Relaxed structures: I4/mmm RbAgO(110) on Fm-3m CaF2(110)

2 cells of RbAgO(110) on 4 of CaF2(110), with [1-1-1] along [1-10]; the film is strained by +4.0% and −1.1% in the plane and −0.9% along its normal. The learned potential PET-MAD placed the film on the substrate, for up to three pairs of terminations. DFT then relaxed up to 6 Å on each side of the interface, with the rest of the substrate held and the rest of the film rigid, and the same atoms of each slab alone.

The interface (24 Ag, 40 Ca, 80 F, 24 O and 24 Rb atoms), relaxed in r2SCAN+rVV10:
192
Lattice="-7.6747 0 0 -3.8374 -10.8537 0 0 0 51.2" pbc="T T F"
F -7.672 -9.428 6.634
F -3.835 -9.428 6.634
F -7.671 -6.854 6.642
F -3.834 -6.854 6.642
F -7.672 -4.001 6.634
F -3.835 -4.001 6.634
F -7.671 -1.427 6.642
F -3.834 -1.427 6.642
Ca -9.591 -8.141 6.822
Ca -5.753 -8.141 6.822
Ca -5.753 -2.714 6.822
Ca -1.916 -2.714 6.822
Ca -7.673 -5.427 8.493
Ca -3.836 -5.427 8.493
Ca -7.673 0 8.493
Ca -3.836 0 8.493
F -9.591 -9.505 8.596
F -5.754 -9.505 8.596
F -9.591 -6.776 8.598
F -5.754 -6.776 8.598
F -5.754 -4.078 8.596
F -1.917 -4.078 8.596
F -5.754 -1.349 8.598
F -1.916 -1.349 8.598
F -7.673 -9.499 10.48
F -3.836 -9.499 10.48
Ca -9.593 -8.14 10.515
Ca -5.755 -8.14 10.515
F -7.674 -6.783 10.481
F -3.836 -6.783 10.481
F -7.673 -4.072 10.48
F -3.836 -4.072 10.48
Ca -5.755 -2.713 10.515
Ca -1.918 -2.713 10.515
F -7.674 -1.356 10.481
F -3.836 -1.356 10.481
F -9.593 -9.497 12.41
F -5.756 -9.497 12.41
F -9.593 -6.784 12.41
F -5.756 -6.784 12.41
Ca -7.675 -5.427 12.41
Ca -3.837 -5.427 12.41
F -5.756 -4.07 12.41
F -1.919 -4.07 12.41
F -5.756 -1.357 12.41
F -1.919 -1.357 12.41
Ca -3.837 0 12.41
Ca 0 0 12.41
F -7.675 -9.497 14.328
F -3.837 -9.497 14.328
Ca -9.593 -8.14 14.328
Ca -5.756 -8.14 14.328
F -7.675 -6.784 14.328
F -3.837 -6.784 14.328
F -7.675 -4.07 14.328
F -3.837 -4.07 14.328
Ca -5.756 -2.713 14.328
Ca -1.919 -2.713 14.328
F -7.675 -1.357 14.328
F -3.837 -1.357 14.328
F -9.593 -9.497 16.247
F -5.756 -9.497 16.247
F -9.593 -6.784 16.247
F -5.756 -6.784 16.247
Ca -7.675 -5.427 16.247
Ca -3.837 -5.427 16.247
F -5.756 -4.07 16.247
F -1.919 -4.07 16.247
F -5.756 -1.357 16.247
F -1.919 -1.357 16.247
Ca -3.837 0 16.247
Ca 0 0 16.247
F -7.675 -9.497 18.166
F -3.837 -9.497 18.166
Ca -9.593 -8.14 18.166
Ca -5.756 -8.14 18.166
F -7.675 -6.784 18.166
F -3.837 -6.784 18.166
F -7.675 -4.07 18.166
F -3.837 -4.07 18.166
Ca -5.756 -2.713 18.166
Ca -1.919 -2.713 18.166
F -7.675 -1.357 18.166
F -3.837 -1.357 18.166
F -9.612 -9.507 20.071
F -5.773 -9.507 20.061
F -9.575 -6.775 20.061
F -5.737 -6.775 20.072
Ca -7.663 -5.417 20.064
Ca -3.82 -5.421 20.075
F -5.742 -4.064 20.099
F -1.898 -4.062 20.098
F -5.769 -1.364 20.1
F -1.938 -1.367 20.097
Ca -3.848 -0.011 20.064
Ca -0.017 -0.008 20.075
F -7.698 -9.506 21.948
F -7.651 -6.777 21.948
F -3.897 -9.473 21.964
Ca -9.57 -8.139 21.976
Ca -5.778 -8.145 21.975
F -3.777 -6.812 21.963
F -3.785 -4.096 22.022
F -7.652 -4.049 22.024
Ca -5.755 -2.715 22.035
F -3.857 -1.381 22.023
F -7.727 -1.335 22.02
Ca -1.917 -2.716 22.058
F -9.681 -9.54 23.802
F -5.667 -6.745 23.801
Ca -7.524 -5.427 23.842
Ca -3.987 -0.003 23.84
Ca -3.965 -10.727 23.862
F -5.913 -9.467 23.913
F -9.435 -6.819 23.913
Ca -3.709 -5.561 23.862
F -5.612 -4.071 23.934
F -5.896 -1.357 23.928
F -1.861 -4.079 24.006
F -1.974 -1.356 24.01
Rb -3.963 -2.987 25.808
Rb -7.5 -2.441 25.828
O -7.175 -5.221 26.146
O -4.335 -0.216 26.145
O -4.097 -10.459 26.225
Rb -9.645 -8.659 26.235
Rb -5.699 -7.633 26.232
O -3.574 -5.83 26.227
Ag -6.149 -10.843 26.403
Ag -9.197 -5.445 26.404
Ag -6.888 -4.926 28.156
Ag -4.617 -0.53 28.153
Ag -4.311 -10.259 28.267
Ag -3.356 -6.053 28.266
Ag -6.617 -10.851 30.234
Ag -8.721 -5.478 30.235
O -6.806 -4.687 30.196
O -4.695 -0.787 30.191
O -4.709 -10.071 30.269
O -2.955 -6.258 30.267
Rb -9.796 -9.041 30.397
Rb -5.542 -7.284 30.399
Rb -4.04 -3.614 30.397
Rb -7.461 -1.858 30.399
Rb -4.584 -9.998 33.026
Rb -3.078 -6.326 33.027
Rb -6.502 -4.572 33.026
Rb -4.996 -0.899 33.027
Ag -7.668 -8.16 33.147
Ag -1.912 -2.733 33.147
O -9.568 -8.97 33.161
O -5.765 -7.354 33.161
O -3.812 -3.543 33.161
O -7.684 -1.927 33.161
Ag -9.575 -8.969 35.204
Ag -5.761 -7.357 35.202
Ag -3.819 -3.542 35.204
Ag -7.679 -1.931 35.202
O -9.571 -8.962 37.247
O -5.767 -7.356 37.244
O -3.815 -3.535 37.247
O -7.686 -1.929 37.244
Ag -7.67 -8.157 37.263
Ag -1.914 -2.73 37.263
Rb -4.583 -9.998 37.383
Rb -3.08 -6.327 37.382
Rb -6.502 -4.571 37.383
Rb -4.999 -0.9 37.382
Rb -9.793 -9.04 40.012
Rb -5.543 -7.285 40.011
Rb -4.037 -3.613 40.012
Rb -7.462 -1.858 40.011
O -4.806 -10.067 40.146
O -2.853 -6.257 40.146
Ag -8.628 -5.447 40.131
O -6.725 -4.64 40.146
O -4.771 -0.83 40.146
Ag -2.872 -0.02 40.131
Ag -4.805 -10.055 42.188
Ag -2.865 -6.253 42.189
Ag -6.724 -4.628 42.188
Ag -4.783 -0.826 42.189
O -4.821 -10.048 44.23
O -2.861 -6.248 44.233
O -6.739 -4.621 44.23
O -4.78 -0.821 44.233
Ag -8.64 -5.431 44.261
Ag -2.884 -0.004 44.261
Rb -9.904 -9.079 44.524
Rb -5.454 -7.222 44.519
Rb -4.148 -3.652 44.524
Rb -7.373 -1.795 44.519

The strained slab of I4/mmm RbAgO(110) alone (24 Ag, 24 O and 24 Rb atoms), relaxed in r2SCAN+rVV10:
72
Lattice="-7.6747 0 0 -3.8374 -10.8537 0 0 0 32" pbc="T T F"
Rb -9.898 -9.1 6.737
Rb -5.437 -7.239 6.736
Rb -4.139 -3.672 6.738
Rb -7.358 -1.813 6.733
O -4.817 -10.071 6.963
O -2.844 -6.264 6.964
Ag -8.626 -5.453 6.958
O -6.733 -4.643 6.964
O -4.766 -0.837 6.964
Ag -2.873 -0.027 6.958
Ag -4.811 -10.088 9.009
Ag -2.841 -6.265 9.009
Ag -6.729 -4.66 9.01
Ag -4.761 -0.838 9.009
O -4.801 -10.101 11.053
O -2.841 -6.268 11.053
Ag -8.618 -5.471 11.075
O -6.719 -4.674 11.053
O -4.761 -0.841 11.053
Ag -2.862 -0.045 11.075
Rb -9.784 -9.062 11.183
Rb -5.531 -7.305 11.184
Rb -4.029 -3.635 11.183
Rb -7.45 -1.878 11.184
Rb -4.572 -10.019 13.812
Rb -3.066 -6.347 13.813
Rb -6.491 -4.592 13.812
Rb -4.985 -0.92 13.813
O -9.557 -8.991 13.947
Ag -7.657 -8.181 13.932
O -5.754 -7.374 13.947
O -3.801 -3.564 13.947
Ag -1.901 -2.754 13.932
O -7.673 -1.948 13.947
Ag -9.564 -8.99 15.99
Ag -5.75 -7.378 15.988
Ag -3.808 -3.563 15.99
Ag -7.668 -1.951 15.988
O -9.559 -8.983 18.033
Ag -7.659 -8.178 18.048
O -5.756 -7.377 18.029
O -3.803 -3.556 18.033
Ag -1.903 -2.751 18.048
O -7.674 -1.95 18.029
Rb -4.572 -10.018 18.169
Rb -3.069 -6.348 18.167
Rb -6.49 -4.592 18.169
Rb -4.988 -0.921 18.167
Rb -9.782 -9.06 20.798
Rb -5.532 -7.306 20.797
Rb -4.026 -3.634 20.798
Rb -7.45 -1.879 20.797
O -4.795 -10.088 20.931
O -2.841 -6.278 20.931
Ag -8.616 -5.468 20.917
O -6.713 -4.661 20.931
O -4.76 -0.851 20.931
Ag -2.86 -0.041 20.917
Ag -4.794 -10.076 22.974
Ag -2.853 -6.274 22.975
Ag -6.713 -4.649 22.974
Ag -4.772 -0.847 22.975
O -4.809 -10.068 25.016
O -2.85 -6.269 25.019
Ag -8.629 -5.452 25.047
O -6.728 -4.641 25.016
O -4.769 -0.842 25.019
Ag -2.873 -0.025 25.047
Rb -9.893 -9.1 25.309
Rb -5.443 -7.243 25.305
Rb -4.136 -3.673 25.309
Rb -7.361 -1.816 25.305
